Relaxed point defects in CuKLa2Mo4O16 (P1)

Each is one defect in a periodic cell, named by the atoms that it adds and removes. Nearby atoms may have rearranged, and its site needn't be the most stable one. Unless it was free, the lattice is the bulk crystal's, which may come from another functional.

Cu in place of one O atom (Cu4K3La6Mo12O47, charge +2, atomic moments summing to 0.9 μB), loosely relaxed in r2SCAN:
72
Lattice="-3.8564 -5.8604 7.6972 -3.888 5.8783 7.6955 -7.587 0.0207 -7.6177" pbc="T T T"
K -7.657 0.08 -3.806
O -9.298 -1.98 -3.386
O -4.316 -0.831 -2.251
O -7.488 2.184 -2.112
Mo -9.59 -2.863 -1.871
La -9.783 2.949 -1.839
O -7.38 -1.071 -1.4
Cu -4.917 0.009 -0.671
O -9.88 -1.907 -0.412
O -9.169 0.912 -0.301
Mo -7.698 -0.048 0.014
Cu -11.171 0.442 0.082
O -10.039 -4.775 0.41
O -5.39 -1.956 0.354
O -6.197 0.923 0.381
O -9.17 3.842 0.444
Cu -2.828 0.193 0.749
O -7.958 -1.097 1.414
O -11.744 4.873 1.427
O -11.034 1.974 1.541
O -3.282 2.241 1.629
O -7.141 -3.869 1.664
La -9.531 -2.918 1.914
Mo -5.69 -2.818 1.884
Mo -9.533 2.918 1.9
La -5.706 2.937 1.982
O -11.889 -3.692 2.242
O -3.361 -0.848 2.235
O -8.037 1.998 2.161
O -10.967 -0.913 2.429
O -7.019 4.908 2.718
O -9.098 -4.92 3.32
O -5.882 -1.866 3.365
O -9.759 3.895 3.37
O -5.255 0.994 3.457
O -12.981 1.127 3.491
K -7.749 -0.011 3.847
Mo -3.852 -0.009 3.79
Mo -11.582 0.079 3.769
Mo -7.705 -5.782 3.938
O -10.192 1.159 4.13
O -2.544 1.095 4.203
O -9.09 -2.322 4.377
O -6.504 -4.595 4.469
O -5.251 3.612 4.468
O -4.154 -0.996 5.23
O -11.498 -0.924 5.406
O -3.501 -3.798 5.509
O -7.358 2.047 5.479
Mo -10.227 -2.281 5.724
La -9.635 2.925 5.692
La -5.697 -2.73 5.843
Mo -5.784 2.766 5.915
O -12.031 1.977 6.122
O -7.298 -0.982 6.313
O -4.332 1.763 6.335
O -6.041 3.906 7.239
O -5.357 -4.845 7.31
O -9.27 0.903 7.258
O -9.622 -2.246 7.371
Mo -3.847 -5.814 7.669
Mo -7.747 0.045 7.683
Cu -11.315 1.077 7.674
O -6.411 1.184 7.964
O -5.328 -1.746 8.135
O -7.985 -0.948 9.121
Mo -5.684 -2.638 9.622
La -5.766 2.958 9.562
O -8.133 2.103 9.873
O -5.839 -1.733 11.174
K -7.917 0.073 11.561
O -7.306 -0.915 13.969

Cu in place of one La atom (Cu4K3La5Mo12O48, charge -2), loosely relaxed in r2SCAN:
72
Lattice="-3.8564 -5.8604 7.6972 -3.888 5.8783 7.6955 -7.587 0.0207 -7.6177" pbc="T T T"
K -7.502 0.077 -3.832
O -9.17 -1.979 -3.395
O -7.269 1.972 -2.047
Mo -9.508 -2.852 -1.89
La -9.516 2.931 -1.851
O -7.205 -0.973 -1.403
O -9.925 -1.736 -0.599
O -9.201 1.022 -0.355
Mo -7.647 0.112 -0.061
Cu -3.585 0.554 -0.146
Cu -11.419 0.812 0.099
O -10.172 -5.003 0.292
O -6.208 1.101 0.354
O -5.424 -2.081 0.527
O -9.253 3.921 0.537
Cu -10.543 -1.317 1.045
O -7.992 -0.907 1.286
O -3.489 1.909 1.431
O -6.895 -4.282 1.55
O -11.825 4.754 1.531
O -10.968 1.994 1.716
Mo -5.636 -3.119 1.936
La -5.753 2.97 1.941
Mo -9.511 2.998 2.01
O -12.124 -4.159 2.064
O -8.071 1.995 2.231
O -3.413 -0.982 2.344
O -7.336 4.738 2.565
O -11.113 -0.883 2.694
O -6.11 -2.209 3.38
O -5.254 1.01 3.379
O -9.81 3.833 3.557
O -8.889 -4.906 3.657
O -12.783 1.197 3.721
K -7.698 -0.111 3.811
Mo -3.85 -0.006 3.756
Mo -7.578 5.802 3.975
Mo -11.456 0.084 4.124
O -2.474 1.007 4.218
O -6.119 -4.903 4.269
O -5.421 3.868 4.292
O -9.403 -1.916 4.634
O -10.028 1.048 4.56
O -4.292 -1.043 5.113
O -3.393 -3.835 5.492
O -12.031 -0.917 5.456
O -7.157 2.038 5.47
O -7.934 4.86 5.475
La -5.723 -2.965 5.744
Mo -5.725 2.994 5.81
La -9.505 3.006 5.934
Mo -9.59 -2.99 5.955
O -4.31 1.935 6.11
O -8.029 -3.885 6.189
O -7.156 -1.018 6.313
O -3.647 4.633 6.302
O -11.942 2.136 6.356
O -5.436 -5.052 7.184
O -6.078 3.852 7.335
O -9.873 -2.008 7.395
O -8.732 1.067 7.413
Mo -4.029 5.716 7.673
Mo -7.426 -0.045 7.763
O -5.367 -2.084 8.109
O -5.922 0.87 8.17
Cu -12.299 1.164 8.341
O -7.894 -1.088 9.126
Mo -5.831 -3.057 9.536
La -5.762 2.941 9.646
O -7.947 1.986 9.977
O -6.014 -2.184 11.086
K -7.559 -0.05 11.587

Cu in place of one Mo atom (Cu4K3La6Mo11O48, charge -5), loosely relaxed in r2SCAN:
72
Lattice="-3.8564 -5.8604 7.6972 -3.888 5.8783 7.6955 -7.587 0.0207 -7.6177" pbc="T T T"
K -7.644 0.014 -3.678
O -9.23 -2.023 -3.268
O -7.392 2.064 -2.138
La -9.576 3.035 -1.86
Mo -9.534 -2.963 -1.796
O -7.355 -1.117 -1.255
O -9.246 0.925 -0.407
O -9.854 -2.04 -0.345
Cu -3.375 0.367 -0.263
Mo -7.831 -0.059 0.097
Cu -11.3 1.588 0.085
Mo -11.442 5.86 0.072
O -10.046 -4.816 0.433
O -6.367 0.865 0.412
O -9.404 3.956 0.377
O -5.58 -2.368 0.626
O -3.39 1.818 1.438
O -8.197 -1.019 1.531
O -7.415 -3.952 1.634
O -11.756 4.967 1.571
O -10.906 2.267 1.809
La -5.877 2.928 1.801
O -8.135 1.91 2.104
Mo -9.24 3.319 2.08
Mo -5.781 -3.2 2.243
La -9.548 -3.031 2.175
O -11.906 -3.872 2.296
O -3.309 -0.935 2.408
O -7.737 4.468 2.386
O -11.019 -0.94 2.612
O -5.285 1.002 3.31
O -5.975 -1.846 3.376
O -12.839 1.109 3.53
O -9.921 3.825 3.7
O -6.106 -4.418 3.809
Mo -3.884 0.022 3.777
Cu -7.629 -5.839 3.902
K -7.679 0.07 3.904
O -9.216 -4.495 4.018
Mo -11.439 0.097 3.972
O -5.458 3.773 4.115
O -2.548 1.109 4.224
O -9.25 -1.944 4.449
O -10.044 1.055 4.486
O -4.247 -0.972 5.19
O -11.969 -0.911 5.323
O -3.442 -3.878 5.483
O -7.588 4.557 5.523
Mo -9.495 -3.276 5.596
La -5.771 -2.988 5.65
O -7.237 1.962 5.699
Mo -6.05 3.296 5.747
La -9.431 3.099 5.932
O -4.483 2.278 6.123
O -7.898 -4.019 6.232
O -11.97 1.908 6.202
O -7.16 -1.013 6.27
O -9.746 -2.376 7.178
O -5.235 -4.856 7.327
O -9.13 0.835 7.325
O -5.959 4.104 7.422
Mo -7.612 -0.058 7.682
Cu -11.102 0.948 7.671
O -5.474 -2.063 8.13
O -6.246 0.947 8.179
O -8.046 -1.122 9.04
Mo -5.829 -3.025 9.549
La -5.674 2.998 9.608
O -7.958 2.1 9.947
O -6.173 -2.077 11.006
K -7.735 0.014 11.455
O -7.378 -0.919 13.891

Cu in place of one Mo atom (Cu4K3La6Mo11O48, charge -4, atomic moments summing to 1 μB), loosely relaxed in r2SCAN:
72
Lattice="-3.8564 -5.8604 7.6972 -3.888 5.8783 7.6955 -7.587 0.0207 -7.6177" pbc="T T T"
K -7.702 0.013 -3.709
O -9.249 -2.058 -3.26
O -7.353 2.058 -2.137
Mo -9.531 -2.965 -1.768
La -9.454 3.082 -1.842
O -7.395 -1.134 -1.279
Cu -3.17 -0.012 -0.937
O -9.272 0.917 -0.393
O -9.851 -2.022 -0.324
Mo -11.431 -5.807 0.058
Mo -7.863 -0.092 0.092
Cu -11.206 1.533 0.108
O -10.023 -4.81 0.444
O -6.413 0.842 0.403
O -9.376 3.946 0.372
O -5.625 -2.4 0.628
O -8.198 -1.05 1.536
O -11.822 4.977 1.487
O -3.405 2.027 1.638
O -7.419 -3.995 1.671
O -10.931 2.322 1.803
La -5.842 2.89 1.771
O -8.155 1.907 2.115
Mo -9.24 3.315 2.077
La -9.55 -3.04 2.188
O -11.914 -3.859 2.271
Mo -5.791 -3.195 2.259
O -7.708 4.456 2.335
O -3.259 -0.892 2.465
O -10.976 -0.972 2.684
O -5.961 -1.831 3.373
O -5.295 1.014 3.362
O -12.841 1.094 3.518
O -9.927 3.856 3.662
O -6.121 -4.4 3.844
Mo -3.87 0.059 3.813
K -7.7 0.052 3.89
O -9.211 -4.587 4.047
Mo -11.441 0.104 4.002
O -5.467 3.794 4.139
O -2.567 1.162 4.316
O -9.118 -2.046 4.474
O -10.051 1.09 4.455
O -4.234 -0.961 5.212
O -11.889 -0.849 5.425
O -7.724 4.647 5.413
O -3.439 -3.903 5.559
Mo -9.425 -3.377 5.6
O -7.271 2.005 5.579
La -5.747 -2.924 5.667
Mo -5.984 3.204 5.723
La -9.511 3.092 5.92
O -11.952 1.926 6.228
O -4.527 2.233 6.206
O -3.577 4.929 6.233
O -7.842 -4.14 6.279
O -7.167 -1.002 6.284
O -9.664 -2.444 7.173
O -5.317 -4.841 7.318
O -9.156 0.832 7.294
O -6.159 4.147 7.32
Mo -7.646 -0.05 7.69
Cu -11.15 0.885 7.713
O -6.32 1.03 8.137
O -5.472 -1.973 8.158
O -8.065 -1.07 9.081
Mo -5.794 -2.902 9.609
La -5.704 2.992 9.625
O -7.967 2.123 9.983
O -6.024 -1.941 11.092
Cu -11.529 -0.013 11.475
K -7.746 0.034 11.489

Mo in place of one O atom (Cu3K3La6Mo13O47, charge +2), loosely relaxed in r2SCAN:
72
Lattice="-3.8564 -5.8604 7.6972 -3.888 5.8783 7.6955 -7.587 0.0207 -7.6177" pbc="T T T"
K -7.685 0.011 -3.934
O -9.088 -2.141 -3.367
O -4.502 -0.799 -2.276
O -6.738 1.537 -1.973
Mo -9.41 -2.879 -1.817
La -9.48 3.12 -1.788
O -7.251 -1.11 -1.511
Mo -5.731 0.244 -0.949
O -9.541 -1.782 -0.368
O -9.199 0.975 -0.314
Cu -3.524 1.397 -0.214
Cu -11.235 0.758 -0.067
Mo -7.974 -0.273 0.052
O -5.355 -1.603 0.275
O -10.079 -4.783 0.427
O -9.231 3.888 0.528
O -6.492 0.884 0.68
O -7.047 -3.766 1.405
O -11.9 4.909 1.355
O -7.855 -1.255 1.566
O -11.097 1.983 1.567
O -3.337 2.053 1.684
Mo -5.746 -2.601 1.774
La -9.522 -2.96 2.032
Mo -9.602 2.924 1.957
La -5.811 2.869 2.036
O -11.877 -3.737 2.269
O -8.159 1.991 2.316
O -7.165 4.855 2.483
O -10.976 -1.036 2.563
O -3.32 -0.882 2.592
O -9.019 -5.022 3.207
O -5.915 -1.924 3.404
O -12.932 1.008 3.437
O -9.863 3.872 3.434
O -5.222 1.102 3.599
Mo -7.707 5.827 3.844
K -7.758 -0.094 3.931
Mo -11.542 0.003 3.882
Mo -3.762 0.143 3.947
O -10.171 1.078 4.22
O -6.453 -4.746 4.313
O -2.389 1.202 4.319
O -8.873 -2.592 4.406
O -5.633 3.938 4.429
O -11.799 -0.947 5.362
O -4.065 -0.871 5.394
O -7.326 1.975 5.496
O -3.352 -3.758 5.582
La -5.557 -2.732 5.727
La -9.589 2.843 5.713
Mo -5.83 2.889 5.834
Mo -9.167 -3.072 6.101
O -11.937 1.902 6.232
O -4.283 2.023 6.172
O -3.498 4.923 6.257
O -7.534 -1.404 6.382
O -5.363 -4.765 7.232
O -9.214 0.786 7.245
O -6.197 3.828 7.266
O -9.987 -2.218 7.39
Mo -3.907 -5.781 7.627
Mo -7.764 -0.156 7.705
Cu -11.19 0.687 7.658
O -6.383 0.903 7.968
O -5.482 -1.867 8.16
O -8.122 -1.043 9.177
Mo -5.74 -2.784 9.65
La -5.828 2.958 9.552
O -8.193 2.278 9.662
O -6.01 -1.861 11.143
K -7.841 0.138 11.514

Mo in place of one O atom (Cu3K3La6Mo13O47, charge -2), loosely relaxed in r2SCAN:
72
Lattice="-3.8564 -5.8604 7.6972 -3.888 5.8783 7.6955 -7.587 0.0207 -7.6177" pbc="T T T"
K -7.557 0.002 -3.801
O -9.291 -1.994 -3.477
O -4.176 -0.919 -2.266
O -7.129 2.025 -2.185
Mo -9.554 -2.792 -1.907
La -9.373 2.842 -1.788
O -7.333 -1.087 -1.482
O -9.956 -1.823 -0.474
O -8.82 0.948 -0.317
Cu -3.037 -0.896 -0.194
Cu -10.776 0.682 -0.089
Mo -7.422 -0.262 0.14
Mo -11.247 5.775 0.071
O -5.865 -1.818 0.417
O -6.178 1.173 0.428
O -9.901 -4.839 0.509
O -9.131 3.872 0.527
Mo -4.851 -0.163 1.23
O -10.957 1.923 1.546
O -11.618 4.735 1.474
O -8.201 -0.95 1.591
O -7.163 -3.673 1.716
O -3.782 1.625 1.681
La -9.551 -2.866 2.037
Mo -9.55 2.961 1.98
La -5.869 3.073 1.962
Mo -5.743 -2.53 2.246
O -11.841 -3.806 2.37
O -11.066 -0.901 2.392
O -8.076 2.072 2.35
O -7.312 4.955 2.603
O -12.858 1.081 3.421
O -9.879 3.851 3.483
O -8.973 -4.713 3.608
Mo -4.064 0.167 3.56
O -2.389 0.99 3.695
O -6.536 -2.209 3.795
Mo -11.471 0.047 3.823
O -5.422 1.462 3.859
Mo -7.609 -5.773 4.014
K -7.697 0.083 3.999
O -10.117 1.1 4.301
O -6.156 -4.874 4.444
O -9.357 -1.908 4.374
O -5.44 3.95 4.385
O -4.325 -1.122 4.746
O -11.944 -1.015 5.148
O -3.408 -3.804 5.514
Mo -5.591 2.679 5.59
O -7.279 2.075 5.679
Mo -9.541 -2.869 5.85
La -9.566 3.027 5.822
La -5.731 -2.941 5.94
O -4.042 1.749 6.072
O -12.021 2.025 6.098
O -8.048 -3.776 6.153
O -7.299 -0.992 6.421
O -5.612 3.618 7.159
O -5.115 -5.086 7.333
O -9.918 -1.897 7.273
O -9.257 1.039 7.317
Mo -7.837 0.038 7.753
Cu -11.38 1.38 7.77
O -6.451 1.014 8.233
O -5.864 -2.466 8.322
O -8.245 -0.924 9.179
La -5.766 2.941 9.531
Mo -5.971 -3.379 9.828
O -8.133 2.404 10.107
O -6.292 -2.22 11.098
K -7.64 0.065 11.542
O -7.06 -1.023 13.949

Mo in place of one O atom (Cu3K3La6Mo13O47, charge -4), loosely relaxed in r2SCAN:
72
Lattice="-3.8564 -5.8604 7.6972 -3.888 5.8783 7.6955 -7.587 0.0207 -7.6177" pbc="T T T"
K -7.53 0.006 -3.865
O -9.253 -2.017 -3.53
O -4.127 -0.923 -2.25
O -7.118 1.959 -2.158
Mo -9.488 -2.766 -1.926
La -9.396 2.888 -1.909
O -7.429 -1.12 -1.57
O -9.723 -1.837 -0.414
O -9.021 0.955 -0.4
Cu -3.136 -1.035 -0.306
Mo -7.71 -0.271 0.034
Cu -11.039 1.052 -0.001
Mo -11.232 5.758 0.056
O -9.904 -4.857 0.537
O -5.996 -1.72 0.453
O -6.287 0.906 0.488
O -9.168 3.835 0.453
Mo -4.764 -0.26 1.309
O -11.581 4.701 1.463
O -8.277 -0.834 1.635
O -3.758 1.571 1.691
O -10.973 1.955 1.698
O -7.177 -3.629 1.768
La -5.854 2.991 1.944
La -9.479 -2.864 2.035
Mo -9.546 3.044 1.997
Mo -5.623 -2.481 2.225
O -8.062 2.127 2.339
O -11.799 -3.734 2.398
O -11.043 -0.877 2.412
O -7.335 4.943 2.544
O -12.874 1.079 3.435
O -8.956 -4.735 3.646
Mo -4 0.109 3.633
O -9.815 3.896 3.552
O -2.328 0.984 3.689
O -6.399 -2.168 3.826
Mo -11.458 0.083 3.824
O -5.414 1.417 3.896
Mo -7.583 -5.806 3.988
K -7.692 0.088 3.997
O -10.095 1.108 4.338
O -5.532 3.982 4.275
O -6.154 -4.877 4.428
O -9.326 -1.944 4.39
O -4.199 -1.109 4.956
O -11.91 -1.015 5.134
Mo -5.623 2.681 5.472
O -3.361 -3.766 5.569
O -7.339 2.101 5.69
Mo -9.533 -2.919 5.853
La -5.696 -2.909 5.925
La -9.552 3.06 5.87
O -3.998 1.846 5.972
O -11.996 1.992 6.075
O -8.053 -3.814 6.205
O -7.378 -1.014 6.414
O -5.597 3.579 7.108
O -9.951 -1.999 7.305
O -5.08 -5.077 7.35
O -9.249 1.049 7.362
Mo -7.833 0.031 7.765
Cu -11.38 1.489 7.803
O -6.385 0.941 8.204
O -5.874 -2.473 8.296
O -8.266 -0.946 9.171
La -5.83 2.957 9.478
Mo -5.956 -3.394 9.823
O -8.07 2.297 10.088
O -6.367 -2.222 11.094
K -7.652 0.075 11.536
O -7.046 -0.984 13.893

Mo in place of one O atom (Cu3K3La6Mo13O47, charge +1, atomic moments summing to 0.9 μB), loosely relaxed in r2SCAN:
72
Lattice="-3.8564 -5.8604 7.6972 -3.888 5.8783 7.6955 -7.587 0.0207 -7.6177" pbc="T T T"
K -7.688 0.013 -3.902
O -9.115 -2.146 -3.367
O -4.501 -0.825 -2.3
O -6.647 1.563 -2.05
Mo -9.429 -2.882 -1.81
La -9.483 3.101 -1.787
O -7.274 -1.19 -1.497
Mo -5.767 0.239 -0.937
O -9.585 -1.789 -0.361
O -9.186 0.993 -0.364
Cu -3.55 1.326 -0.192
Cu -11.214 0.756 -0.07
Mo -7.988 -0.302 0.039
O -5.355 -1.645 0.293
O -10.088 -4.781 0.432
O -9.226 3.892 0.526
O -6.539 0.918 0.671
O -7.049 -3.8 1.426
O -11.897 4.905 1.378
O -7.832 -1.278 1.568
O -11.101 1.982 1.557
O -3.321 2.076 1.694
Mo -5.751 -2.622 1.788
La -9.506 -2.958 2.041
Mo -9.612 2.928 1.954
La -5.803 2.862 1.989
O -11.87 -3.739 2.271
O -8.175 1.999 2.328
O -7.178 4.815 2.517
O -10.98 -1.03 2.561
O -3.322 -0.882 2.585
O -9.022 -5.023 3.198
O -5.908 -1.927 3.418
O -12.934 1.008 3.436
O -9.898 3.865 3.432
O -5.226 1.098 3.588
K -7.743 -0.074 3.909
Mo -11.548 0 3.886
Mo -3.773 0.132 3.945
Mo -7.715 5.827 3.853
O -10.177 1.071 4.227
O -6.438 -4.761 4.323
O -2.399 1.192 4.314
O -8.854 -2.523 4.354
O -5.586 3.922 4.427
O -11.8 -0.951 5.368
O -4.08 -0.886 5.386
O -7.326 1.99 5.482
O -3.374 -3.758 5.589
La -5.606 -2.758 5.744
La -9.601 2.849 5.72
Mo -5.823 2.888 5.829
Mo -9.141 -3.004 6.066
O -11.965 1.888 6.238
O -4.283 2.009 6.163
O -3.493 4.915 6.268
O -7.517 -1.32 6.361
O -5.353 -4.778 7.248
O -9.211 0.825 7.251
O -6.176 3.834 7.261
O -9.938 -2.172 7.409
Mo -3.904 -5.793 7.642
Mo -7.759 -0.115 7.709
Cu -11.188 0.68 7.652
O -6.377 0.946 7.97
O -5.471 -1.854 8.154
O -8.099 -1.016 9.176
Mo -5.725 -2.773 9.647
La -5.84 2.964 9.552
O -8.186 2.262 9.695
O -5.998 -1.853 11.148
K -7.836 0.132 11.529

Mo in place of one O atom (Cu3K3La6Mo13O47, charge -1, atomic moments summing to 0.9 μB), loosely relaxed in r2SCAN:
72
Lattice="-3.8564 -5.8604 7.6972 -3.888 5.8783 7.6955 -7.587 0.0207 -7.6177" pbc="T T T"
K -7.565 -0.002 -3.809
Mo -3.795 0.053 -3.709
O -9.27 -1.955 -3.461
O -4.334 -0.934 -2.352
O -7.147 1.864 -1.978
La -9.443 2.883 -2.02
Mo -9.554 -2.802 -1.91
O -7.373 -1.034 -1.32
O -9.951 -1.908 -0.428
O -9.166 1.033 -0.372
Mo -7.711 0.072 0.016
Cu -11.244 1.045 0.008
Mo -10.949 5.624 0.083
Cu -2.34 -0.45 0.286
O -5.234 -1.806 0.419
O -9.543 -5.03 0.527
O -6.208 0.963 0.543
O -9.271 3.904 0.458
Mo -4.501 -0.123 1.329
O -7.148 -3.478 1.379
O -8.088 -0.887 1.433
O -11.545 4.62 1.474
O -3.801 1.794 1.722
O -11.038 1.897 1.705
La -9.524 -2.852 1.96
Mo -9.641 3.012 1.969
La -5.911 3.08 2.016
Mo -5.705 -2.591 2.105
O -8.168 2.071 2.198
O -11.792 -3.835 2.321
O -10.995 -0.901 2.434
O -7.363 4.992 2.508
O -8.956 -4.683 3.55
O -12.892 1.042 3.476
O -9.875 3.829 3.511
O -6.474 -2.157 3.657
Mo -4.044 0.236 3.663
O -2.409 1.169 3.839
Mo -11.477 0.033 3.854
K -7.758 0.062 3.935
O -5.491 1.463 3.862
O -6.213 -4.887 4.439
O -9.384 -2.028 4.372
O -10.143 1.077 4.365
O -5.63 3.99 4.383
O -4.309 -1.06 4.861
O -11.896 -1.04 5.199
O -3.385 -3.825 5.457
Mo -5.757 2.734 5.621
O -7.404 2.029 5.661
La -5.693 -2.899 5.807
Mo -9.552 -2.949 5.872
La -9.626 2.989 5.935
O -4.161 1.869 6.022
O -8.059 -3.822 6.201
O -12.003 2.093 6.154
O -7.343 -1.026 6.384
O -5.814 3.626 7.189
O -9.903 -1.972 7.302
O -4.751 -5.101 7.388
O -9.404 0.898 7.358
Mo -7.897 -0.028 7.734
Cu -11.434 0.819 7.821
O -5.767 -2.496 8.204
O -6.541 1.007 8.19
O -8.208 -1.011 9.167
La -5.825 2.897 9.597
Mo -5.908 -3.334 9.738
O -8.16 2.306 10.145
O -6.14 -2.095 10.957
K -7.704 0.029 11.536
O -7.07 -1.102 13.846

Mo in place of one O atom (Cu3K3La6Mo13O47, charge -3, atomic moments summing to 0.9 μB), loosely relaxed in r2SCAN:
72
Lattice="-3.8564 -5.8604 7.6972 -3.888 5.8783 7.6955 -7.587 0.0207 -7.6177" pbc="T T T"
K -7.562 0.007 -3.817
O -9.294 -1.981 -3.505
O -4.177 -0.909 -2.281
O -7.127 2.019 -2.183
Mo -9.56 -2.775 -1.93
La -9.407 2.814 -1.9
O -7.327 -1.071 -1.484
O -9.96 -1.818 -0.488
O -8.815 0.941 -0.302
Cu -3.031 -0.854 -0.161
Cu -10.762 0.681 -0.111
Mo -11.228 5.764 0.062
Mo -7.414 -0.265 0.151
O -5.851 -1.812 0.42
O -6.172 1.166 0.448
O -9.861 -4.868 0.482
O -9.137 3.866 0.509
Mo -4.833 -0.154 1.254
O -10.952 1.918 1.547
O -11.62 4.727 1.466
O -8.202 -0.962 1.589
O -7.163 -3.672 1.72
O -3.818 1.634 1.712
La -9.589 -2.874 2.021
Mo -9.543 2.959 1.963
La -5.847 3.066 1.98
Mo -5.741 -2.524 2.25
O -11.785 -3.823 2.313
O -11.06 -0.887 2.394
O -8.062 2.082 2.355
O -7.295 4.973 2.592
O -12.862 1.092 3.417
O -9.877 3.854 3.466
O -8.967 -4.707 3.601
Mo -4.061 0.169 3.622
O -6.499 -2.188 3.805
Mo -11.475 0.057 3.822
O -2.417 0.993 3.803
O -5.451 1.447 3.91
Mo -7.595 -5.759 4.005
K -7.715 0.076 3.984
O -10.118 1.106 4.306
O -6.145 -4.867 4.449
O -9.361 -1.912 4.365
O -5.472 3.952 4.4
O -4.297 -1.118 4.826
O -11.941 -0.997 5.151
O -3.396 -3.808 5.5
Mo -5.62 2.667 5.59
O -7.316 2.076 5.699
Mo -9.544 -2.867 5.847
La -9.568 3.042 5.819
La -5.703 -2.917 5.993
O -8.056 -3.778 6.143
O -4.078 1.741 6.096
O -12.024 2.049 6.09
O -7.341 -0.984 6.396
O -5.629 3.595 7.167
O -5.11 -5.114 7.319
O -9.908 -1.905 7.284
O -9.272 1.039 7.334
Mo -7.849 0.032 7.751
Cu -11.376 1.384 7.77
O -6.46 1.01 8.221
O -5.844 -2.421 8.253
O -8.254 -0.923 9.181
La -5.763 2.939 9.515
Mo -5.944 -3.405 9.783
O -8.126 2.412 10.091
O -6.306 -2.278 11.162
K -7.622 0.038 11.542
O -7.07 -1.048 13.941

Mo in place of one Cu atom (Cu2K3La6Mo13O48, charge +5), loosely relaxed in r2SCAN:
72
Lattice="-3.8564 -5.8604 7.6972 -3.888 5.8783 7.6955 -7.587 0.0207 -7.6177" pbc="T T T"
K -7.71 0.022 -3.819
O -9.287 -2.163 -3.19
O -7.238 2.056 -2.107
La -9.541 2.928 -1.946
Mo -9.476 -2.998 -1.664
O -7.297 -1.003 -1.342
O -9.145 1.061 -0.354
O -9.811 -1.977 -0.286
Cu -11.112 0.962 -0.071
Mo -11.376 -5.718 -0.031
Mo -7.686 0.054 0.025
Cu -3.43 0.459 -0.05
O -8.851 4.206 0.278
O -6.254 1.039 0.37
O -5.46 -2.138 0.539
O -11.671 4.969 1.328
O -7.386 -4.095 1.396
O -8.046 -0.923 1.439
O -3.257 1.859 1.511
O -10.89 2.287 1.454
Mo -9.432 3.25 1.816
O -11.691 -3.919 1.896
Mo -5.855 -3.118 1.929
La -5.628 2.812 1.965
La -9.513 -2.743 2.118
O -8.092 2.199 2.164
O -3.304 -0.975 2.374
O -10.988 -0.909 2.987
O -6.339 -2.159 3.304
O -9.692 4.119 3.309
O -5.223 0.941 3.403
O -9.059 -4.759 3.564
O -12.785 1.121 3.612
Mo -3.828 -0.058 3.809
K -7.691 0.081 3.897
O -6.322 -4.794 4.077
Mo -11.419 0.226 4.23
O -2.51 1 4.341
O -10.064 1.316 4.319
O -5.584 3.817 4.271
O -9.177 -2.095 4.557
O -4.301 -1.143 5.123
O -7.978 4.944 5.139
O -7.417 2.075 5.582
La -5.803 -2.883 5.766
Mo -5.92 2.987 5.816
O -3.324 -4.087 5.91
La -9.582 3.147 5.871
Mo -9.545 -3.031 5.988
O -11.765 -0.562 5.96
O -4.491 1.98 6.225
O -8.07 -4.014 6.347
O -3.494 4.859 6.319
O -7.396 -1.057 6.391
O -11.826 1.929 6.391
O -5.364 -4.988 7.215
O -6.232 3.987 7.251
O -9.872 -1.98 7.402
O -9.695 0.66 7.493
Mo -7.976 -0.127 7.757
Mo -11.667 0.079 7.846
O -5.443 -1.979 8.116
O -13.36 0.801 8.123
O -6.761 1.08 8.088
O -8.004 -1.148 9.181
Mo -5.657 -3.005 9.509
O -11.217 -0.697 9.647
La -5.899 2.976 9.551
O -8.209 2.04 10.072
O -5.844 -2.152 11.065
Mo -11.577 0.06 11.405
K -7.657 -0.042 11.562

Mo in place of one Cu atom (Cu2K3La6Mo13O48, charge +4, atomic moments summing to 0.9 μB), loosely relaxed in r2SCAN:
72
Lattice="-3.8564 -5.8604 7.6972 -3.888 5.8783 7.6955 -7.587 0.0207 -7.6177" pbc="T T T"
K -7.727 0.017 -3.76
O -9.175 -2.235 -3.158
O -7.203 2.021 -2.081
La -9.461 3.038 -1.92
Mo -9.522 -3.095 -1.678
O -7.223 -1.04 -1.328
O -9.104 1.002 -0.391
O -9.836 -2.027 -0.345
Cu -11.017 0.98 -0.089
Mo -11.409 -5.764 0.034
Mo -7.638 0.014 0.029
Cu -3.422 0.55 -0.007
O -8.914 4.343 0.327
O -9.765 -4.914 0.398
O -6.216 0.995 0.426
O -5.49 -2.183 0.534
O -7.398 -4.159 1.421
O -8.049 -0.987 1.408
O -10.851 2.35 1.352
O -11.734 4.936 1.397
O -3.304 1.952 1.592
Mo -9.416 3.315 1.83
Mo -5.838 -3.164 1.926
La -5.678 2.9 1.975
O -11.797 -3.864 2.107
La -9.565 -2.836 2.097
O -8.101 2.215 2.127
O -3.245 -0.903 2.38
O -10.982 -0.976 2.777
O -6.312 -2.176 3.279
O -5.246 0.983 3.388
O -9.796 4.027 3.377
O -12.798 1.081 3.511
O -9.074 -4.8 3.566
Mo -3.82 0.026 3.792
K -7.699 0.062 3.855
O -6.308 -4.79 4.108
Mo -11.453 0.099 4.081
O -2.521 1.094 4.35
O -10.105 1.187 4.321
O -5.536 3.802 4.324
O -9.17 -2.117 4.516
O -4.273 -1.081 5.094
O -7.986 4.874 5.175
O -7.392 2.049 5.593
O -3.444 -4.002 5.702
O -11.837 -0.722 5.7
La -5.767 -2.856 5.762
La -9.579 3.043 5.82
Mo -5.906 2.983 5.858
Mo -9.514 -3.044 5.964
O -4.492 1.964 6.261
O -3.55 4.844 6.341
O -8.019 -4.012 6.354
O -7.352 -1.028 6.36
O -11.863 1.783 6.441
O -5.363 -4.901 7.316
O -6.213 3.998 7.282
O -9.843 -2.003 7.358
O -9.548 0.739 7.467
Mo -7.888 -0.075 7.738
Mo -11.674 0.254 7.79
O -5.425 -1.953 8.137
O -6.637 1.096 8.101
O -8.002 -1.107 9.156
Mo -5.697 -2.909 9.572
La -5.85 2.978 9.582
O -11.23 -0.844 9.863
O -8.165 2.056 10.059
O -5.891 -2.012 11.113
Mo -11.566 0.034 11.468
K -7.689 -0.035 11.563
